Relaxed structures from a DFT study of these cases:
- the reaction Hacac → acac* + H* (by O-H scission; Hacac = acetylacetone (enol)) on amorphous MoO3 with 4.1 OH per nm² (a model of molybdenum's native oxide)
- the reaction OH* + Hacac → acac* + H2O (Hacac = acetylacetone (enol)) on amorphous MoO3 with 4.1 OH per nm² (a model of molybdenum's native oxide)
- acetylacetone (enol) adsorbed on amorphous MoO3 with 4.1 OH per nm² (a model of molybdenum's native oxide)

They can include metastable forms and reference structures, such as a clean host or a free molecule. Learned potentials proposed many of the starting structures, and made any amorphous part.

A slab (C5H12Mo24O76), relaxed in r2SCAN+rVV10 with the first 43 atoms held:
117
Lattice="13 0 0 -6.5 11.2583 0 0 0 32.5" pbc="T T F"
O -2.151 4.494 6
O -0.95 9.185 7.229
O 8.567 1.091 7.396
Mo -2.117 4.834 7.626
O -1.539 6.527 7.747
O 6.435 5.624 7.984
O 9.152 5.327 8.115
O -0.499 4.087 8.322
O 10.257 3.019 8.43
O 5.813 8.746 8.506
O 2.169 2.164 8.592
O 3.189 4.625 8.637
Mo -1.074 8.255 8.609
O 0.763 7.199 8.722
Mo 8.963 1.84 8.828
O 2.924 8.847 8.979
O 7.749 3.328 9.081
Mo 7.602 5.463 9.164
O -2.623 8.65 9.317
O 4.824 2.537 9.488
Mo 2.947 3.269 9.6
O 0.022 9.267 9.84
O 9.829 0.616 9.915
O -0.38 1.605 9.937
O 7.693 7.056 9.885
Mo 1.635 8.255 9.87
Mo -0.291 3.282 9.985
O -5.095 9.765 10.029
O 7.378 1.193 10.089
Mo 6.277 8.704 10.109
O -2.503 11.09 10.23
Mo 6.331 2.698 10.397
O 1.331 3.843 10.587
O 6.424 4.612 10.554
O -1.199 6.78 10.633
O 5.244 7.024 10.683
O 5.21 9.742 10.908
Mo -3.538 9.984 10.949
O 9.081 5.018 10.977
O -1.529 3.874 11.064
O 2.178 7.141 11.236
O 3.85 4.557 11.278
O 2.118 9.838 11.312
O 3.034 2.061 11.459
Mo 9.024 0.253 11.622
O 9.072 2.443 11.674
Mo 4.897 5.769 11.882
O -2.714 8.588 11.974
O 5.977 2.451 12.06
Mo 9.669 4.025 12.276
Mo -1.514 7.228 12.26
O 7.177 8.262 12.333
O -4.078 10.913 12.347
O 10.321 0.196 12.667
O 0.164 7.72 12.765
O 7.539 0.522 12.854
O -2.153 5.745 12.937
Mo 2.739 1.704 13.139
O 0.867 2.065 13.094
O 6.135 5.149 13.066
O 3.907 6.667 13.078
Mo 1.933 7.026 13.211
O 11.069 3.068 13.493
O 4.593 0.722 13.604
O 8.576 4.359 13.591
O 1.477 5.513 13.781
O 3.369 3.069 13.896
Mo 6.291 1.202 13.98
Mo 7.161 8.344 14.07
Mo -0.571 2.234 14.293
O -1.845 8.005 14.42
O 2.173 8.095 14.534
O 6.53 2.899 14.634
O 5.706 9.146 14.633
O -4.467 9.204 14.692
O 7.348 6.667 14.805
O 11.962 0.654 14.905
O 2.212 0.751 14.93
Mo 6.771 4.807 14.867
H -2.182 10.699 14.93
H 2.861 9.374 15.063
O 6.612 0.31 15.373
O 3.351 10.195 15.378
O -0.07 3.156 15.605
O 5.331 5.047 15.674
O -2.407 10.345 15.812
H 9.084 6.34 16.045
Mo -2.287 8.305 16.064
O 8.001 4.557 16.234
Mo 4.928 10.312 16.271
O 9.638 2.373 16.431
Mo -4.328 10.967 16.378
O -3.177 6.737 16.532
O -6.054 10.551 16.579
O -0.891 8.202 16.981
H 10.62 1.217 17.083
H 3.733 3.361 17.231
O 4.942 8.957 17.254
O -3.737 9.202 17.327
Mo 8.451 3.115 17.435
O 10.996 0.375 17.462
O 2.501 0.747 17.656
H -4.414 8.622 17.692
O 6.441 3.356 17.817
H 0.889 9.977 17.794
O 7.975 1.303 18.127
C 5.46 2.603 18.167
C 4.139 3.277 18.246
C 6.89 0.659 18.419
C 5.635 1.249 18.445
H 4.268 4.293 18.618
H 4.775 0.651 18.707
O 9.247 3.803 18.74
C 0.601 10.48 18.721
H 3.428 2.716 18.844
H -0.297 10.007 19.108
H 1.43 10.367 19.421

A slab (C5H12Mo24O76), relaxed in r2SCAN+rVV10 with the first 43 atoms held:
117
Lattice="13 0 0 -6.5 11.2583 0 0 0 32.5" pbc="T T F"
O -2.15 4.494 6
O -0.95 9.185 7.229
O 8.567 1.091 7.396
Mo -2.117 4.834 7.626
O -1.539 6.527 7.747
O 6.435 5.624 7.984
O 9.152 5.327 8.115
O -0.499 4.086 8.322
O 10.257 3.019 8.43
O 5.812 8.746 8.506
O 2.169 2.164 8.592
O 3.189 4.625 8.637
Mo -1.074 8.255 8.609
O 0.763 7.199 8.722
Mo 8.962 1.84 8.828
O 2.924 8.847 8.979
O 7.749 3.328 9.081
Mo 7.602 5.463 9.164
O -2.623 8.65 9.317
O 4.824 2.537 9.488
Mo 2.947 3.269 9.6
O 0.022 9.267 9.84
O 9.829 0.616 9.915
O -0.38 1.605 9.937
O 7.693 7.056 9.885
Mo 1.635 8.255 9.87
Mo -0.29 3.282 9.985
O -5.095 9.765 10.029
O 7.378 1.193 10.089
Mo 6.277 8.704 10.109
O -2.503 11.09 10.23
Mo 6.331 2.698 10.397
O 1.331 3.843 10.587
O 6.424 4.612 10.554
O -1.199 6.78 10.633
O 5.244 7.024 10.683
O 5.21 9.742 10.908
Mo -3.538 9.984 10.949
O 9.081 5.018 10.977
O -1.529 3.874 11.064
O 2.178 7.141 11.236
O 3.85 4.557 11.278
O 2.118 9.838 11.312
O 3.035 2.062 11.462
Mo 9.024 0.253 11.622
O 9.07 2.443 11.676
Mo 4.897 5.769 11.881
O -2.712 8.588 11.976
O 5.978 2.453 12.061
Mo 9.668 4.025 12.276
Mo -1.515 7.226 12.26
O 7.167 8.26 12.328
O -4.077 10.913 12.347
O 10.32 0.196 12.667
O 0.162 7.721 12.767
O 7.54 0.523 12.855
O -2.148 5.741 12.936
Mo 2.744 1.705 13.143
O 0.871 2.063 13.101
O 6.134 5.146 13.067
O 3.908 6.668 13.077
Mo 1.934 7.03 13.211
O 11.07 3.067 13.492
O 4.596 0.727 13.606
O 8.578 4.364 13.592
O 1.478 5.518 13.785
O 3.371 3.073 13.898
Mo 6.294 1.205 13.984
Mo 7.149 8.35 14.064
Mo -0.571 2.236 14.295
O -1.857 7.978 14.428
O 2.175 8.102 14.53
O 6.545 2.902 14.637
O 5.692 9.15 14.628
O -4.482 9.218 14.676
O 7.336 6.675 14.802
O 2.223 0.75 14.936
O 11.963 0.656 14.907
Mo 6.776 4.815 14.866
H -2.174 10.667 14.928
H 2.858 9.384 15.064
O 6.613 0.312 15.375
O 3.347 10.204 15.385
O -0.072 3.16 15.607
O 5.337 5.042 15.677
O -2.405 10.315 15.809
H 9.158 6.217 16.132
Mo -2.276 8.273 16.078
O 8.017 4.575 16.234
Mo 4.928 10.314 16.271
O 9.651 2.384 16.418
Mo -4.324 10.944 16.367
O -3.12 6.692 16.574
O -6.053 10.542 16.572
O -0.862 8.208 16.972
H 10.636 1.223 17.083
H 3.743 3.327 17.196
O 4.938 8.958 17.254
O -3.747 9.162 17.307
Mo 8.461 3.118 17.423
O 11.005 0.379 17.463
O 2.517 0.702 17.66
H -4.423 8.583 17.674
O 6.449 3.347 17.795
H 0.911 9.972 17.785
O 7.993 1.302 18.111
C 5.472 2.588 18.145
C 4.145 3.253 18.213
C 6.912 0.654 18.408
C 5.654 1.237 18.43
H 4.265 4.272 18.579
H 4.797 0.635 18.691
O 9.253 3.802 18.733
C 0.631 10.477 18.714
H 3.436 2.691 18.812
H -0.262 10.002 19.11
H 1.468 10.369 19.406

A slab (C5H14Mo24O77), relaxed in r2SCAN+rVV10 with the first 43 atoms held:
120
Lattice="13 0 0 -6.5 11.2583 0 0 0 32.5" pbc="T T F"
O -2.151 4.494 6
O -0.95 9.185 7.229
O 8.567 1.091 7.396
Mo -2.117 4.834 7.626
O -1.539 6.527 7.747
O 6.435 5.624 7.984
O 9.152 5.327 8.115
O -0.499 4.087 8.322
O 10.257 3.019 8.43
O 5.813 8.746 8.506
O 2.169 2.164 8.592
O 3.189 4.625 8.637
Mo -1.074 8.255 8.609
O 0.763 7.199 8.722
Mo 8.963 1.84 8.828
O 2.924 8.847 8.979
O 7.749 3.328 9.081
Mo 7.602 5.463 9.164
O -2.623 8.65 9.317
O 4.824 2.537 9.488
Mo 2.947 3.269 9.6
O 0.022 9.267 9.84
O 9.829 0.616 9.915
O -0.38 1.605 9.937
O 7.693 7.056 9.885
Mo 1.635 8.255 9.87
Mo -0.291 3.282 9.985
O -5.095 9.765 10.029
O 7.378 1.193 10.089
Mo 6.277 8.704 10.109
O -2.503 11.09 10.23
Mo 6.331 2.698 10.397
O 1.331 3.843 10.587
O 6.424 4.612 10.554
O -1.199 6.78 10.633
O 5.244 7.024 10.683
O 5.21 9.742 10.908
Mo -3.538 9.984 10.949
O 9.081 5.018 10.977
O -1.529 3.874 11.064
O 2.178 7.141 11.236
O 3.85 4.557 11.278
O 2.118 9.838 11.312
O 3.043 2.05 11.442
Mo 9.029 0.25 11.623
O 9.076 2.449 11.707
Mo 4.909 5.76 11.885
O -2.71 8.592 11.979
O 5.973 2.442 12.055
Mo 9.669 4.041 12.282
Mo -1.509 7.233 12.259
O -4.091 10.902 12.344
O 7.114 8.258 12.362
O 10.327 0.195 12.666
O 7.539 0.509 12.843
O 0.158 7.739 12.774
O -2.139 5.747 12.934
O 0.866 2.069 13.016
Mo 2.76 1.698 13.126
O 6.118 5.113 13.097
O 3.92 6.672 13.075
Mo 1.955 7.078 13.214
O 11.101 3.108 13.501
O 4.57 0.71 13.584
O 8.608 4.395 13.62
O 3.361 3.08 13.868
O 1.49 5.598 13.867
Mo 6.282 1.154 13.977
Mo 7.058 8.374 14.097
Mo -0.51 2.293 14.244
O -1.892 7.987 14.451
O 2.209 8.21 14.472
O 6.556 2.839 14.626
O 5.67 9.3 14.637
O -4.5 9.109 14.752
O 2.177 0.754 14.877
O 11.988 0.759 14.909
Mo 6.709 4.733 14.908
O 7.111 6.711 14.861
H -2.242 10.681 14.909
H 2.852 9.545 15.104
O 6.574 0.208 15.332
O 3.321 10.38 15.383
O 0.062 3.27 15.516
O 5.283 4.91 15.745
O -2.46 10.347 15.803
H -0.858 4.668 15.876
H 8.455 6.843 15.932
Mo -2.504 8.334 16.025
O -1.599 5.294 16.051
O 7.971 4.615 16.225
Mo 4.897 10.459 16.298
O -3.665 6.813 16.371
Mo -4.358 11.073 16.409
H 0.999 6.722 16.49
O 10.158 2.905 16.596
O -6.086 10.701 16.623
H 2.641 6.067 16.705
Mo 9.851 4.582 16.803
H 0.996 9.119 17.005
O -1.247 8.038 17.076
H 10.698 1.44 17.183
C 1.764 6.469 17.22
O 4.894 9.082 17.241
H 8.121 0.404 17.419
O -3.834 9.322 17.37
O 10.972 0.527 17.472
O 2.506 0.932 17.594
C 1.693 8.93 17.808
H 1.395 5.682 17.881
H -4.509 8.842 17.862
C 2.154 7.652 18.029
C 8.009 0.103 18.463
O 9.877 4.848 18.456
H 6.935 0.08 18.669
C 2.09 9.993 18.677
O 2.991 7.397 19.009
H 8.491 0.821 19.123
H 3.149 8.305 19.458
O 2.9 9.802 19.612
